Relaxed crystal structures

Cu2GaAlS4 (I-42m), relaxed in r2SCAN:
{"group": "I-42m", "cell": {"a": 5.248, "c": 10.698}, "sites": [["Al", "2a", 0, 0, 0], ["Cu", "4d", 0, 0.5, 0.25], ["Ga", "2b", 0, 0, 0.5], ["S", "8i", 0.2526, 0.2526, 0.3749]]}

Cu2CoGeS4 (I-42m), relaxed in r2SCAN:
{"group": "I-42m", "cell": {"a": 5.252, "c": 10.525}, "sites": [["Co", "2a", 0, 0, 0], ["Cu", "4d", 0, 0.5, 0.25], ["Ge", "2b", 0, 0, 0.5], ["S", "8i", 0.2476, 0.2476, 0.3743]]}

Cu2CoGeS4 (I-42m), relaxed in HSEsol:
{"group": "I-42m", "cell": {"a": 5.232, "c": 10.519}, "sites": [["Co", "2a", 0, 0, 0], ["Cu", "4d", 0, 0.5, 0.25], ["Ge", "2b", 0, 0, 0.5], ["S", "8i", 0.244, 0.244, 0.3752]]}

Cu2NiGeS4 (Fmm2), relaxed in r2SCAN:
{"group": "Fmm2", "cell": {"a": 7.335, "b": 7.581, "c": 10.356}, "sites": [["Cu", "8b", 0.25, 0.25, 0], ["Ni", "4a", 0, 0, 0.2401], ["Ge", "4a", 0, 0, 0.7532], ["S", "8c", 0, 0.2443, 0.6294], ["S", "8d", 0.2467, 0, 0.3777]]}

Cu2FeAlS4 (I-42m), relaxed in r2SCAN:
{"group": "I-42m", "cell": {"a": 5.267, "c": 10.551}, "sites": [["Al", "2a", 0, 0, 0], ["Cu", "4d", 0, 0.5, 0.25], ["Fe", "2b", 0, 0, 0.5], ["S", "8i", 0.2519, 0.2519, 0.3755]]}

Cu2FeGaS4 (I-42m), relaxed in r2SCAN:
{"group": "I-42m", "cell": {"a": 5.276, "c": 10.579}, "sites": [["Ga", "2a", 0, 0, 0], ["Cu", "4d", 0, 0.5, 0.25], ["Fe", "2b", 0, 0, 0.5], ["S", "8i", 0.2493, 0.2493, 0.374]]}

Cu2FeAlSe4 (I-42m), relaxed in r2SCAN:
{"group": "I-42m", "cell": {"a": 5.547, "c": 11.157}, "sites": [["Al", "2a", 0, 0, 0], ["Cu", "4d", 0, 0.5, 0.25], ["Fe", "2b", 0, 0, 0.5], ["Se", "8i", 0.2507, 0.2507, 0.3742]]}

Cu2CoTiS4 (I-42m), relaxed in r2SCAN:
{"group": "I-42m", "cell": {"a": 5.329, "c": 10.409}, "sites": [["Co", "2a", 0, 0, 0], ["Cu", "4d", 0, 0.5, 0.25], ["Ti", "2b", 0, 0, 0.5], ["S", "8i", 0.2507, 0.2507, 0.374]]}

Cu2CoSiTe4 (I-42m), relaxed in r2SCAN:
{"group": "I-42m", "cell": {"a": 5.923, "c": 11.815}, "sites": [["Co", "2a", 0, 0, 0], ["Cu", "4d", 0, 0.5, 0.25], ["Si", "2b", 0, 0, 0.5], ["Te", "8i", 0.2484, 0.2484, 0.3726]]}

Cu2FeGaS4 (I-42m), relaxed in HSEsol:
{"group": "I-42m", "cell": {"a": 5.253, "c": 10.556}, "sites": [["Ga", "2a", 0, 0, 0], ["Cu", "4d", 0, 0.5, 0.25], ["Fe", "2b", 0, 0, 0.5], ["S", "8i", 0.2499, 0.2499, 0.375]]}

Cu2FeGaS4 (P21), relaxed in r2SCAN:
{"group": "P2_1", "cell": {"a": 6.436, "b": 6.149, "c": 7.436, "beta": 90.11}, "sites": [["Fe", "2a", 0.0776, 0, 0.1242], ["Ga", "2a", 0.5804, -0.0119, 0.3734], ["Cu", "2a", 0.0826, -0.0041, 0.6271], ["Cu", "2a", 0.5909, -0.0028, 0.8763], ["S", "2a", 0.0781, 0.3649, 0.1224], ["S", "2a", 0.5816, 0.364, 0.3723], ["S", "2a", 0.0847, 0.3673, 0.6239], ["S", "2a", 0.5887, 0.3685, 0.8778]]}
